Relaxed structures from a DFT study of these cases:
- a regular Sn-Al bond with added H near the interface of amorphous Al2O3 on SnO(001)
- a regular Sn-Al bond near the interface of amorphous Al2O3 on SnO(001)

They can include metastable forms and reference structures, such as a clean host or a free molecule. Learned potentials proposed many of the starting structures, and made any amorphous part.

A periodic cell (Al50HO123Sn48, charge -1), relaxed in r2SCAN+rVV10:
222
Lattice="10.7281 0 0 0 10.7281 0 0 0 28.4067" pbc="T T T"
Sn 7.202 1.928 1.708
Sn 4.628 4.591 1.713
Sn 10.044 4.712 1.679
Sn 7.171 7.336 1.689
Sn 9.747 10.095 1.697
Sn 1.872 2.007 1.75
Sn 1.843 7.421 1.865
Sn 4.341 9.963 1.887
O 8.682 3.335 2.738
O 5.746 0.548 2.842
O 0.398 0.725 2.824
O 3.277 6.003 2.792
O 8.648 6.024 2.788
O 3.32 3.315 2.949
O 5.967 5.914 2.895
O 5.721 8.588 2.88
O 8.41 8.706 2.89
O 0.355 8.781 2.857
O 3.058 0.643 3.032
O 8.42 0.675 3.015
O 5.997 3.227 2.959
O 0.627 3.406 2.951
O 0.609 6.097 2.968
O 3.033 8.657 3.171
Sn 9.887 2.041 4.02
Sn 7.349 4.625 3.985
Sn 9.834 7.386 4.019
Sn 4.559 1.952 4.092
Sn 1.96 4.684 4.065
Sn 4.539 7.243 4.087
Sn 7.102 10 4.058
Sn 1.658 10.088 4.119
Sn 1.912 1.928 6.581
Sn 7.275 1.868 6.572
Sn 4.68 4.564 6.576
Sn 10.048 4.609 6.562
Sn 7.193 7.243 6.582
Sn 1.83 7.289 6.58
Sn 4.428 9.916 6.589
Sn 9.785 9.96 6.583
O 5.822 0.513 7.645
O 0.459 0.598 7.632
O 8.734 3.225 7.641
O 3.291 5.925 7.609
O 8.649 5.913 7.641
O 3.363 3.237 7.708
O 0.374 8.639 7.698
O 5.742 8.557 7.704
O 3.135 0.555 7.781
O 8.503 0.551 7.827
O 6.047 3.201 7.766
O 0.676 3.285 7.771
O 5.976 5.881 7.809
O 0.618 5.959 7.803
O 3.063 8.598 7.804
O 8.428 8.594 7.763
Sn 4.601 1.871 8.873
Sn 9.963 1.916 8.861
Sn 7.377 4.549 8.865
Sn 2.007 4.607 8.88
Sn 4.508 7.224 8.888
Sn 9.871 7.26 8.892
Sn 7.11 9.917 8.891
Sn 1.74 9.963 8.876
Sn 1.898 1.788 11.286
Sn 7.417 1.783 11.344
Sn 4.84 4.604 11.338
Sn 4.366 9.789 11.393
Sn 10.115 4.512 11.557
Sn 7.312 7.081 11.599
Sn 9.803 9.833 11.574
Sn 1.73 7.164 11.796
O 0.447 0.546 12.337
O 5.81 0.485 12.252
O 3.566 3.131 12.253
O 3.152 0.501 12.523
O 8.914 3.02 12.486
O 6.201 3.151 12.479
O 8.629 5.649 12.523
O 3.341 5.828 12.482
O 5.597 8.544 12.593
O 8.453 0.381 12.682
O 0.89 3.111 12.651
O 6.002 5.819 12.767
O 8.214 8.433 12.949
O 2.932 8.519 12.879
O 0.755 5.719 13.143
O 0.224 8.752 13.061
Sn 4.704 1.815 13.55
Sn 2.405 4.216 13.685
Sn 6.883 9.962 13.742
Sn 10.069 1.773 13.761
Sn 7.418 4.411 13.767
Sn 4.524 7.163 13.879
Sn 1.831 10.095 13.902
Sn 9.598 8.088 14.51
Al 0.119 5.891 14.771
H 8.972 9.552 15.166
O 10.527 4.33 15.55
O 1.485 6.191 15.93
O 3.106 8.706 16.36
O 0.263 8.597 16.547
Al 1.317 4.527 16.68
O 8.553 5.907 16.838
Al 1.765 7.717 16.829
Al 9.406 4.451 16.981
O 2.574 3.558 17.237
O 8.831 0.099 17.311
O 0.517 1.687 17.309
O 8.572 2.988 17.506
Al 3.803 9.755 17.529
O 5.718 4.048 17.649
Al 9.856 9.359 17.588
Al 2.141 2.004 17.842
O 3.313 0.677 17.858
Al 9.637 1.58 17.853
O 8.299 8.546 17.867
O 5.594 9.412 17.948
O 0.134 4.747 18.008
Al 7.288 10.216 18.127
Al 6.911 3.004 18.314
Al 8.255 6.823 18.254
O 4.308 6.684 18.464
O 1.63 7.098 18.553
O 6.646 1.254 18.66
Al 5.68 5.172 18.981
O 6.692 6.686 18.953
Al 5.453 7.922 18.96
O 3 9.292 19.062
O 10.637 9.459 19.204
Al 0.387 5.952 19.303
O 9.364 6.252 19.529
O 9.509 1.28 19.575
Al 3.153 6.142 19.638
O 2.141 1.91 19.693
Al 2.96 0.248 19.792
O 7.029 4.095 19.762
Al 1.488 8.585 19.855
O 7.606 10.111 19.922
O 1.791 5.015 20.138
Al 6.366 0.798 20.413
O 4.492 5.142 20.402
Al 9.455 10.095 20.418
O 4.505 0.579 20.62
O 0.472 7.293 20.725
O 5.584 8.428 20.691
Al 2.022 3.313 20.776
Al 9.908 2.053 21.046
O 2.913 7.333 20.993
O 1.831 9.988 21.047
Al 9.322 6.711 21.298
O 8.866 8.498 21.303
O 6.172 2.31 21.389
Al 7.172 3.905 21.524
Al 7.144 9.015 21.496
O 0.503 3.072 21.588
O 9.984 0.424 21.799
O 3.484 3.172 21.782
O 8.771 3.169 21.81
Al 4.552 1.798 21.924
O 7.782 5.82 21.864
Al 4.361 7.918 21.875
Al 1.403 6.437 22.021
O 6.801 10.698 22.065
Al 4.263 4.849 22.186
O 10.492 5.611 22.305
O 4.904 6.499 22.712
Al 2.01 9.485 22.706
Al 10.031 3.933 22.892
O 2.541 5.292 22.864
O 3.768 9.209 22.942
O 5.941 4.33 22.983
Al 6.651 6.356 23.112
O 6.827 8.251 23.071
O 1.405 7.852 23.193
Al 10.427 0.588 23.502
O 4.315 1.077 23.52
Al 7.324 0.613 23.58
O 1.283 10.619 23.816
O 10.406 2.302 23.917
O 7.225 2.269 24.098
O 8.885 10.681 24.105
O 9.049 4.415 24.322
Al 4.595 9.98 24.316
Al 5.796 3.359 24.637
O 3.922 3.677 24.619
Al 2.58 4.829 24.592
O 7.077 6.63 24.822
O 6.346 10.402 24.791
Al 1.373 7.451 24.9
Al 6.865 8.442 24.872
Al 3.663 1.836 25.056
O 1.003 4.3 25.181
O 5.068 8.411 25.234
Al 8.324 2.989 25.39
O 2.817 6.442 25.375
O 10.602 6.724 25.445
Al 0.415 2.543 25.554
O 3.53 10.61 25.601
O 2.025 1.834 25.669
Al 10.021 5.029 25.682
Al 1.613 0.001 25.783
O 1.359 8.912 25.791
O 5.223 2.038 25.851
O 6.914 4.024 25.871
Al 9.028 10.6 25.891
O 10.626 0.588 25.976
O 8.407 8.861 26.012
Al 6.996 5.707 26.322
Al 4.25 7.202 26.264
Al 6.249 0.744 26.388
O 7.953 1.183 26.398
O 9.781 3.325 26.432
Al 9.529 7.55 26.66
O 8.701 5.974 26.845
O 5.472 6.215 26.962
O 3.36 8.235 27.408
Al 3.821 9.99 27.352
Al 1.541 8.681 27.581
O 5.456 10.514 27.561
O 2.075 10.4 27.675
O 10.627 8.131 27.878

A periodic cell (Al50HO123Sn48, charge +1), relaxed in r2SCAN+rVV10:
222
Lattice="10.7281 0 0 0 10.7281 0 0 0 28.4067" pbc="T T T"
Sn 7.146 1.969 1.647
Sn 4.585 4.602 1.643
Sn 10.018 4.748 1.62
Sn 7.203 7.384 1.621
Sn 9.756 10.132 1.641
Sn 1.815 2.019 1.699
Sn 1.87 7.428 1.839
Sn 4.336 9.977 1.867
O 8.613 3.386 2.663
O 5.712 0.577 2.811
O 0.363 0.746 2.823
O 5.971 5.944 2.772
O 3.282 6.005 2.778
O 8.654 6.075 2.752
O 5.762 8.622 2.822
O 0.397 8.809 2.792
O 8.452 8.757 2.839
O 8.384 0.726 2.928
O 3.249 3.318 2.884
O 5.928 3.259 2.909
O 0.556 3.427 2.9
O 0.615 6.115 2.913
O 3.023 0.646 2.966
O 3.076 8.656 3.142
Sn 7.312 4.667 3.905
Sn 4.507 1.976 4.032
Sn 9.827 2.082 3.959
Sn 1.925 4.685 4.011
Sn 4.582 7.249 4.022
Sn 9.857 7.424 3.958
Sn 7.113 10.039 3.992
Sn 1.654 10.102 4.069
Sn 1.84 1.929 6.473
Sn 7.197 1.924 6.468
Sn 4.633 4.563 6.469
Sn 9.998 4.644 6.454
Sn 1.922 7.296 6.471
Sn 7.283 7.296 6.457
Sn 4.476 9.931 6.476
Sn 9.834 10.005 6.469
O 3.11 0.549 7.635
O 5.795 0.542 7.591
O 0.434 0.613 7.613
O 3.252 3.23 7.605
O 8.619 3.296 7.552
O 3.324 5.912 7.599
O 6.01 5.909 7.604
O 0.647 5.976 7.65
O 8.685 5.981 7.614
O 5.869 8.596 7.587
O 0.497 8.661 7.552
O 8.472 0.617 7.674
O 5.934 3.227 7.708
O 0.565 3.295 7.661
O 3.194 8.589 7.724
O 8.552 8.654 7.679
Sn 9.885 1.952 8.746
Sn 7.324 4.603 8.747
Sn 4.524 1.877 8.768
Sn 1.955 4.6 8.753
Sn 4.619 7.239 8.755
Sn 9.97 7.314 8.751
Sn 1.798 9.96 8.759
Sn 7.161 9.963 8.765
Sn 10.028 4.481 11.143
Sn 1.874 1.784 11.214
Sn 4.726 4.475 11.241
Sn 2.113 7.204 11.178
Sn 7.296 7.24 11.234
Sn 9.862 9.985 11.198
Sn 7.186 1.843 11.28
Sn 4.525 9.853 11.322
O 0.595 8.573 12.176
O 3.296 3.106 12.314
O 8.638 3.219 12.307
O 0.763 5.87 12.267
O 8.792 5.904 12.334
O 0.421 0.529 12.375
O 8.467 0.529 12.45
O 0.593 3.192 12.379
O 3.425 5.801 12.379
O 6.112 5.838 12.381
O 5.96 8.536 12.431
O 3.108 0.444 12.458
O 5.798 0.482 12.458
O 8.667 8.576 12.506
O 5.957 3.167 12.56
O 3.265 8.477 12.575
Sn 10.118 7.225 13.208
Sn 2.027 4.45 13.444
Sn 9.913 1.889 13.546
Sn 4.518 1.816 13.617
Sn 7.389 4.527 13.557
Sn 4.683 7.138 13.625
Sn 1.806 9.861 13.58
Sn 7.215 9.905 13.615
O 10.512 4.917 15.703
Al 0.189 6.716 15.654
O 1.873 6.291 16.172
O 3.265 8.815 16.408
Al 1.384 4.626 16.68
O 10.435 7.963 16.691
Al 9.477 4.434 17.076
O 8.146 5.602 17.139
H 7.219 5.085 17.166
Al 2.747 7.411 17.235
O 0.575 1.75 17.272
O 2.618 3.643 17.275
O 8.867 10.727 17.357
O 8.685 2.923 17.532
O 6.071 4.193 17.646
Al 3.856 9.93 17.567
Al 9.731 9.163 17.663
O 3.39 0.821 17.906
Al 9.734 1.48 17.871
Al 2.171 2.087 17.88
O 8.126 8.501 18.044
O 5.594 9.488 18.038
O 0.174 4.788 18.083
Al 7.287 10.232 18.222
Al 7.08 2.949 18.39
O 4.102 6.904 18.368
Al 8.152 6.814 18.462
O 6.67 1.264 18.72
O 1.68 7.103 18.692
O 6.535 6.653 19.046
Al 5.397 7.996 19.017
O 2.963 9.38 19.047
Al 5.827 5.038 19.183
O 10.613 9.404 19.207
Al 0.4 5.98 19.395
O 9.596 1.26 19.603
O 9.348 6.24 19.601
O 2.118 1.947 19.727
Al 3.134 6.171 19.725
Al 2.939 0.294 19.863
O 7.099 4 19.879
Al 1.485 8.608 19.894
O 7.631 10.161 20.008
O 1.805 5.025 20.215
O 4.505 5.181 20.363
Al 6.363 0.796 20.503
Al 9.478 10.082 20.472
O 4.495 0.605 20.671
O 5.577 8.468 20.733
Al 2.026 3.328 20.844
O 0.472 7.297 20.79
O 2.949 7.372 21.042
Al 9.956 2.023 21.104
O 1.825 9.996 21.084
O 8.856 8.478 21.335
Al 9.328 6.695 21.399
O 6.175 2.303 21.467
Al 7.151 9.029 21.57
O 0.532 3.056 21.664
Al 7.211 3.845 21.687
O 3.529 3.203 21.782
O 10 0.397 21.854
O 8.812 3.13 21.868
O 7.786 5.793 21.916
Al 4.552 1.8 22.005
Al 4.383 7.952 21.953
Al 1.4 6.441 22.099
O 6.768 10.693 22.139
Al 4.272 4.854 22.244
O 10.501 5.593 22.358
O 4.924 6.493 22.708
Al 2.007 9.493 22.76
O 2.56 5.295 22.898
Al 10.062 3.902 22.977
O 5.939 4.332 23.037
O 3.765 9.232 22.994
O 6.82 8.236 23.114
Al 6.658 6.346 23.171
O 1.408 7.855 23.244
Al 10.419 0.567 23.583
O 4.292 1.087 23.583
Al 7.305 0.611 23.654
O 1.289 10.624 23.862
O 10.396 2.286 23.966
O 7.205 2.279 24.132
O 8.864 10.662 24.146
O 9.028 4.404 24.359
Al 4.579 9.977 24.397
Al 2.571 4.825 24.64
Al 5.777 3.353 24.717
O 3.914 3.673 24.657
O 6.328 10.399 24.849
O 7.068 6.623 24.871
Al 6.852 8.437 24.931
Al 1.36 7.452 24.96
Al 3.647 1.827 25.132
O 0.976 4.295 25.168
O 5.052 8.393 25.257
Al 8.311 2.977 25.45
O 2.804 6.435 25.414
O 10.584 6.723 25.478
Al 0.404 2.539 25.603
O 2.011 1.839 25.738
Al 9.996 5.031 25.723
O 3.522 10.62 25.672
O 1.346 8.913 25.839
O 5.212 2.038 25.915
O 6.906 4.019 25.927
Al 9.014 10.587 25.941
Al 1.607 10.726 25.858
O 10.61 0.58 25.989
O 8.386 8.854 26.054
Al 4.237 7.2 26.31
O 7.947 1.192 26.419
Al 6.985 5.703 26.378
Al 6.244 0.746 26.453
O 9.776 3.327 26.473
Al 9.511 7.544 26.706
O 8.692 5.964 26.881
O 5.457 6.21 27.002
O 3.352 8.237 27.437
Al 3.812 9.99 27.443
Al 1.529 8.668 27.636
O 5.467 10.485 27.598
O 2.05 10.395 27.726
O 10.605 8.132 27.916

A periodic cell (Al50HO123Sn48, charge +1), relaxed in r2SCAN+rVV10:
222
Lattice="10.7281 0 0 0 10.7281 0 0 0 28.4067" pbc="T T T"
Sn 7.052 2.006 1.649
Sn 9.916 4.772 1.623
Sn 7.113 7.42 1.628
Sn 9.681 10.149 1.639
Sn 1.722 2.054 1.695
Sn 4.485 4.657 1.653
Sn 1.798 7.467 1.85
Sn 4.271 10.023 1.874
O 8.507 3.412 2.68
O 5.633 0.628 2.839
O 0.278 0.772 2.822
O 3.189 6.048 2.815
O 5.872 5.993 2.789
O 8.558 6.099 2.766
O 5.691 8.667 2.848
O 0.324 8.833 2.804
O 8.304 0.749 2.913
O 5.821 3.309 2.905
O 3.142 3.363 2.885
O 0.453 3.454 2.907
O 0.523 6.148 2.901
O 8.379 8.786 2.852
O 2.94 0.69 2.961
O 3.005 8.711 3.151
Sn 7.212 4.703 3.913
Sn 4.409 2.026 4.034
Sn 9.734 2.107 3.958
Sn 1.82 4.721 4.016
Sn 4.494 7.299 4.041
Sn 9.769 7.451 3.962
Sn 7.038 10.076 4.001
Sn 1.573 10.143 4.071
Sn 1.734 1.982 6.487
Sn 7.092 1.969 6.474
Sn 4.509 4.62 6.48
Sn 9.875 4.688 6.466
Sn 1.758 7.348 6.482
Sn 7.125 7.34 6.476
Sn 4.34 9.986 6.489
Sn 9.702 10.047 6.48
O 5.682 0.595 7.593
O 0.319 0.661 7.615
O 3.15 3.288 7.627
O 8.516 3.335 7.571
O 3.169 5.97 7.592
O 8.534 6.019 7.614
O 5.704 8.645 7.618
O 0.335 8.706 7.589
O 2.997 0.606 7.668
O 8.359 0.658 7.697
O 0.462 3.344 7.678
O 5.834 3.279 7.708
O 0.494 6.028 7.683
O 5.856 5.963 7.653
O 3.026 8.649 7.725
O 8.389 8.699 7.685
Sn 4.419 1.933 8.778
Sn 9.775 1.997 8.758
Sn 7.199 4.646 8.759
Sn 1.83 4.657 8.768
Sn 4.441 7.296 8.77
Sn 9.805 7.358 8.769
Sn 1.656 10.015 8.776
Sn 7.021 10.013 8.776
Sn 1.766 1.851 11.23
Sn 4.575 4.541 11.224
Sn 9.904 4.537 11.169
Sn 7.049 7.3 11.213
Sn 9.69 10.038 11.246
Sn 7.087 1.892 11.285
Sn 1.839 7.274 11.251
Sn 4.317 9.93 11.33
O 3.221 3.173 12.311
O 8.56 3.262 12.33
O 3.213 5.877 12.32
O 8.563 5.943 12.261
O 5.668 0.545 12.428
O 0.297 0.599 12.37
O 0.517 3.259 12.396
O 5.899 5.909 12.42
O 0.526 5.962 12.443
O 0.295 8.633 12.357
O 5.69 8.599 12.439
O 2.974 0.522 12.517
O 8.342 0.57 12.511
O 5.878 3.234 12.535
O 8.366 8.601 12.491
O 2.997 8.557 12.588
Sn 9.784 7.261 13.268
Sn 1.917 4.505 13.468
Sn 7.239 4.59 13.548
Sn 4.419 1.895 13.631
Sn 9.807 1.949 13.572
Sn 4.46 7.203 13.61
Sn 1.628 9.965 13.639
Sn 7.003 9.96 13.616
O 10.629 4.892 15.716
Al 9.959 6.587 15.824
H 3.297 5.951 16.314
O 2.333 6.091 16.281
O 3.047 8.833 16.427
Al 1.468 4.535 16.632
O 0.141 7.936 16.657
O 2.65 3.416 17.038
O 8.752 5.936 16.974
Al 1.956 7.676 17.027
Al 9.597 4.38 17.163
O 0.588 1.628 17.291
O 8.962 10.683 17.297
O 8.7 2.939 17.551
Al 9.925 9.181 17.639
Al 3.903 9.77 17.586
O 5.837 4.012 17.69
Al 2.217 1.954 17.83
O 3.426 0.672 17.912
Al 9.732 1.461 17.872
O 8.359 8.441 17.919
O 5.684 9.361 17.963
O 0.347 4.696 18.094
Al 7.373 10.158 18.162
Al 7.013 2.944 18.361
O 4.335 6.674 18.473
Al 8.32 6.783 18.468
O 6.771 1.194 18.673
O 1.718 7.09 18.695
O 6.724 6.626 19.005
Al 5.491 7.892 19.011
Al 5.785 5.084 19.066
O 3.12 9.266 19.117
O 0.026 9.365 19.193
Al 0.523 5.894 19.435
O 9.62 1.19 19.595
O 9.476 6.138 19.613
O 2.22 1.895 19.688
Al 3.27 6.113 19.732
Al 3.052 0.235 19.839
O 7.155 4.045 19.797
O 7.71 10.052 19.938
Al 1.638 8.526 19.973
O 1.93 4.969 20.196
Al 9.568 10.036 20.447
Al 6.468 0.746 20.455
O 4.609 5.12 20.452
O 4.605 0.549 20.65
O 5.673 8.392 20.727
Al 2.122 3.262 20.822
O 0.561 7.24 20.819
O 3.012 7.33 21.047
Al 10.009 1.985 21.077
O 1.922 9.961 21.096
O 8.956 8.429 21.304
O 6.272 2.271 21.399
Al 9.427 6.645 21.403
Al 7.242 8.969 21.541
O 0.594 3.022 21.598
Al 7.277 3.847 21.585
O 10.091 0.358 21.83
O 3.593 3.131 21.802
O 8.873 3.106 21.834
O 7.877 5.769 21.907
Al 4.474 7.893 21.949
Al 4.66 1.758 21.971
Al 1.49 6.398 22.131
O 6.915 10.66 22.087
Al 4.359 4.798 22.259
O 10.592 5.544 22.37
O 4.996 6.453 22.753
Al 2.11 9.459 22.77
O 2.64 5.249 22.913
Al 10.124 3.858 22.952
O 6.038 4.283 23.014
O 3.867 9.188 22.985
O 6.915 8.202 23.101
Al 6.741 6.302 23.163
O 1.505 7.822 23.257
Al 10.518 0.542 23.554
Al 7.407 0.573 23.624
O 4.413 1.045 23.559
O 10.513 2.263 23.933
O 1.382 10.594 23.856
O 7.306 2.232 24.128
O 8.968 10.64 24.132
O 9.122 4.362 24.355
Al 4.681 9.94 24.381
O 4.016 3.642 24.641
Al 5.88 3.313 24.688
Al 2.667 4.789 24.653
O 6.43 10.36 24.824
O 7.159 6.588 24.862
Al 6.945 8.402 24.915
Al 1.458 7.417 24.971
Al 3.748 1.793 25.1
O 1.078 4.266 25.204
O 5.148 8.365 25.265
Al 8.396 2.942 25.447
O 2.9 6.402 25.427
O 10.678 6.688 25.479
Al 0.498 2.507 25.589
O 3.615 10.584 25.648
O 2.111 1.809 25.708
Al 10.092 4.992 25.717
O 1.435 8.887 25.834
Al 1.698 10.703 25.835
O 5.307 1.998 25.894
O 6.992 3.985 25.915
Al 9.11 10.559 25.926
O 10.704 0.562 25.98
O 8.476 8.824 26.033
Al 4.33 7.175 26.32
Al 6.334 0.705 26.437
O 8.037 1.152 26.423
Al 7.072 5.669 26.367
O 9.864 3.286 26.465
Al 9.595 7.517 26.688
O 8.778 5.936 26.876
O 5.554 6.183 27.009
O 3.433 8.213 27.448
Al 3.895 9.967 27.418
Al 1.603 8.663 27.631
O 5.549 10.454 27.591
O 2.137 10.385 27.703
O 10.671 8.135 27.9

A periodic cell (Al50HO123Sn48, charge +1), relaxed in r2SCAN+rVV10:
222
Lattice="10.7281 0 0 0 10.7281 0 0 0 28.4067" pbc="T T T"
Sn 7.116 1.927 1.689
Sn 1.779 1.987 1.727
Sn 4.562 4.573 1.681
Sn 9.979 4.694 1.657
Sn 7.17 7.336 1.66
Sn 9.713 10.086 1.675
Sn 1.839 7.394 1.842
Sn 4.309 9.951 1.881
O 8.581 3.332 2.714
O 0.326 0.702 2.844
O 5.94 5.91 2.826
O 3.252 5.978 2.803
O 8.623 6.021 2.792
O 5.724 8.588 2.846
O 0.361 8.761 2.81
O 5.678 0.544 2.851
O 5.896 3.225 2.945
O 3.219 3.29 2.908
O 0.523 3.385 2.942
O 0.588 6.074 2.923
O 8.416 8.704 2.883
O 2.988 0.616 2.989
O 8.349 0.672 2.97
O 3.041 8.633 3.15
Sn 9.798 2.03 4
Sn 7.281 4.623 3.952
Sn 1.895 4.657 4.036
Sn 9.831 7.375 3.988
Sn 7.071 9.991 4.031
Sn 4.469 1.942 4.064
Sn 4.539 7.224 4.051
Sn 1.62 10.06 4.088
Sn 1.802 1.885 6.529
Sn 7.161 1.871 6.525
Sn 4.601 4.526 6.527
Sn 9.964 4.581 6.513
Sn 7.219 7.24 6.517
Sn 1.856 7.25 6.525
Sn 4.411 9.893 6.53
Sn 9.771 9.942 6.524
O 5.743 0.5 7.64
O 0.383 0.556 7.65
O 8.596 3.229 7.613
O 3.273 5.878 7.641
O 0.42 8.602 7.62
O 5.79 8.551 7.639
O 3.057 0.514 7.708
O 8.419 0.551 7.739
O 0.54 3.238 7.733
O 3.229 3.194 7.656
O 0.598 5.92 7.716
O 5.96 5.867 7.693
O 8.636 5.915 7.655
O 8.475 8.59 7.741
O 5.911 3.185 7.763
O 3.115 8.556 7.776
Sn 4.487 1.839 8.825
Sn 9.847 1.887 8.807
Sn 7.292 4.547 8.81
Sn 1.922 4.555 8.812
Sn 4.546 7.202 8.815
Sn 9.904 7.25 8.812
Sn 1.73 9.915 8.818
Sn 7.093 9.909 8.822
Sn 1.839 1.75 11.302
Sn 4.7 4.431 11.319
Sn 10.005 4.399 11.252
Sn 1.988 7.145 11.264
Sn 7.199 7.173 11.312
Sn 9.763 9.897 11.278
Sn 7.16 1.784 11.368
Sn 4.432 9.82 11.392
O 0.445 8.492 12.304
O 0.365 0.453 12.408
O 3.302 3.072 12.385
O 8.639 3.128 12.416
O 0.689 5.809 12.42
O 3.361 5.778 12.402
O 8.715 5.809 12.37
O 5.733 0.44 12.517
O 8.405 0.434 12.542
O 0.601 3.121 12.511
O 6.043 5.797 12.516
O 5.821 8.49 12.495
O 3.035 0.411 12.577
O 5.958 3.122 12.645
O 3.124 8.451 12.634
O 8.518 8.472 12.586
Sn 9.981 7.127 13.334
Sn 2.019 4.418 13.54
Sn 9.887 1.803 13.647
Sn 1.703 9.817 13.617
Sn 4.491 1.783 13.706
Sn 7.358 4.47 13.657
Sn 4.576 7.098 13.688
Sn 7.115 9.836 13.685
O 10.56 4.667 15.632
Al 10.526 6.591 15.871
H 0.628 8.904 15.914
O 1.621 6.341 16.212
O 10.657 8.437 16.424
O 3.17 8.816 16.4
Al 1.394 4.577 16.588
O 9.029 6.18 16.91
Al 9.54 4.465 17.071
O 2.643 3.61 17.173
Al 2.689 7.377 17.195
O 8.849 0.133 17.318
O 0.575 1.716 17.281
O 8.644 3.035 17.529
Al 3.852 9.908 17.545
Al 9.785 9.384 17.648
O 5.824 4.032 17.686
Al 2.188 2.089 17.844
O 3.388 0.801 17.878
Al 9.713 1.597 17.87
O 8.252 8.591 17.965
O 5.619 9.474 17.96
O 0.255 4.722 18.086
Al 7.291 10.281 18.178
Al 7.004 2.97 18.345
O 4.091 6.906 18.307
Al 8.288 6.893 18.353
O 6.677 1.265 18.689
O 1.656 7.137 18.672
O 6.617 6.643 18.758
Al 5.449 7.961 18.912
O 3.006 9.381 19.048
Al 5.843 5.052 19.077
O 10.652 9.46 19.188
Al 0.433 5.95 19.381
O 9.584 1.312 19.588
O 9.376 6.245 19.578
O 2.155 1.968 19.696
Al 3.175 6.195 19.704
Al 2.973 0.311 19.83
O 7.151 4.068 19.811
Al 1.527 8.617 19.893
O 7.653 10.166 19.963
O 1.86 5.046 20.193
O 4.581 5.273 20.338
Al 6.395 0.818 20.468
Al 9.498 10.111 20.462
O 4.529 0.623 20.642
O 5.642 8.404 20.646
Al 2.063 3.345 20.811
O 0.492 7.313 20.775
O 2.968 7.409 21.006
Al 9.976 2.062 21.085
O 1.848 10.023 21.062
O 8.891 8.507 21.305
O 6.218 2.338 21.409
Al 9.362 6.72 21.367
Al 7.177 9.039 21.521
O 0.565 3.087 21.632
Al 7.244 3.899 21.61
O 3.579 3.244 21.729
O 10.027 0.432 21.828
O 8.839 3.177 21.84
O 7.811 5.838 21.877
Al 4.427 7.97 21.897
Al 4.594 1.836 21.961
Al 1.427 6.466 22.082
O 6.799 10.71 22.096
Al 4.313 4.893 22.205
O 10.53 5.617 22.339
O 4.943 6.527 22.698
Al 2.049 9.519 22.732
O 2.593 5.32 22.866
O 3.815 9.26 22.939
Al 10.088 3.933 22.953
O 5.977 4.364 22.992
Al 6.681 6.369 23.138
O 6.833 8.264 23.073
O 1.448 7.883 23.22
O 4.329 1.12 23.54
Al 7.333 0.632 23.615
Al 10.451 0.592 23.56
O 1.325 10.65 23.83
O 10.425 2.313 23.932
O 7.235 2.298 24.1
O 8.891 10.685 24.112
O 9.056 4.432 24.334
Al 4.612 9.999 24.357
O 3.948 3.699 24.618
Al 2.605 4.851 24.606
Al 5.811 3.376 24.675
O 7.1 6.653 24.836
O 6.357 10.421 24.814
Al 1.393 7.476 24.934
Al 6.877 8.463 24.895
Al 3.68 1.853 25.092
O 1.008 4.322 25.136
O 5.077 8.42 25.231
Al 8.339 3.002 25.417
O 2.834 6.458 25.388
O 10.615 6.748 25.45
Al 0.436 2.568 25.569
O 3.552 10.643 25.629
O 2.043 1.865 25.701
Al 10.025 5.057 25.696
Al 1.638 0.025 25.82
O 1.376 8.939 25.808
O 10.639 0.603 25.947
O 5.243 2.062 25.878
O 6.934 4.045 25.89
Al 9.04 10.612 25.908
O 8.413 8.878 26.022
Al 7.014 5.729 26.344
Al 4.264 7.225 26.285
Al 6.268 0.77 26.425
O 7.973 1.214 26.393
O 9.807 3.35 26.442
Al 9.54 7.571 26.675
O 8.72 5.991 26.851
O 5.488 6.235 26.97
O 3.373 8.26 27.416
Al 3.837 10.014 27.406
Al 1.554 8.7 27.604
O 5.484 10.517 27.575
O 2.081 10.424 27.69
O 10.634 8.161 27.884
